Relaxed structures from a DFT study of the bcc W(110) / about 10 Å of melt-quenched Ta3SiN2 / bcc W(110) junction

They can include metastable forms and reference structures, such as a clean host or a free molecule. Learned potentials proposed many of the starting structures, and made any amorphous part.

One of the parted halves (N10Si6Ta13W60), relaxed in r2SCAN with the first 24 atoms held:
89
Lattice="8.9633 0 0 -4.4816 9.507 0 0 0 43" pbc="T T F"
W 0.3 0.472 33.961
W 4.782 0.472 33.961
W 2.541 2.056 33.961
W 7.023 2.056 33.961
W 0.3 3.641 33.961
W 4.782 3.641 33.961
W -1.941 5.225 33.961
W 2.541 5.225 33.961
W 0.3 6.81 33.961
W 4.782 6.81 33.961
W -1.941 8.394 33.961
W 2.541 8.394 33.961
W 2.541 0.472 36.201
W 7.023 0.472 36.201
W 0.3 2.056 36.201
W 4.782 2.056 36.201
W 2.541 3.641 36.201
W 7.023 3.641 36.201
W 0.3 5.225 36.201
W 4.782 5.225 36.201
W -1.941 6.81 36.201
W 2.541 6.81 36.201
W 0.3 8.394 36.201
W 4.782 8.394 36.201
N -2.879 7.729 21.746
Si 0.163 8.998 22.1
N 0.283 5.552 22.418
Si 1.199 2.367 22.457
Si 2.961 3.88 22.536
N 6.717 1.929 22.71
N 3.102 5.644 22.687
Ta -1.346 6.716 22.739
Ta -2.371 9.396 22.679
N 6.141 5.146 22.759
Ta 5.441 3.342 23.008
Ta 4.734 6.873 23.02
Ta 1.565 6.967 22.992
Ta 7.283 0.094 23.121
N -4.206 8.94 23.716
Ta 0.336 4.286 23.936
Ta 0.147 9.464 24.695
N 2.577 0.374 24.805
N 4.788 2.102 24.837
Ta 2.769 2.374 24.815
Ta 6.862 2.098 24.969
Ta -2.286 5.093 24.954
Ta 2.838 5.469 25.007
N 4.824 6.157 24.983
Ta -2.659 7.987 25.119
Si -0.212 6.774 25.162
Si 8.779 0.322 25.28
Si 2.275 8.073 25.352
N 1.405 3.875 25.661
W 2.518 0.476 27.111
W 0.257 2.073 27.128
W 4.791 2.066 27.093
W 0.322 5.148 27.083
W 4.796 5.337 27.145
W 0.275 8.341 27.213
W 6.969 0.454 27.284
W 7.004 3.645 27.276
W 2.656 3.669 27.306
W -1.914 6.771 27.388
W 2.506 6.789 27.433
W 4.716 8.435 27.356
W 4.751 0.488 29.444
W 2.545 2.049 29.434
W 7.022 2.055 29.448
W 0.314 3.635 29.448
W 0.309 0.491 29.467
W 4.796 3.634 29.466
W -1.929 5.208 29.487
W 2.545 5.203 29.51
W 0.295 6.806 29.515
W 4.786 6.795 29.527
W -1.944 8.417 29.486
W 2.508 8.414 29.534
W 2.538 0.476 31.709
W 7.02 0.481 31.71
W 0.3 2.061 31.702
W 4.781 2.058 31.693
W 2.543 3.63 31.716
W 7.026 3.638 31.714
W 0.302 5.22 31.704
W 4.785 5.219 31.713
W -1.939 6.81 31.724
W 2.542 6.811 31.737
W 0.292 8.401 31.717
W 4.782 8.4 31.719
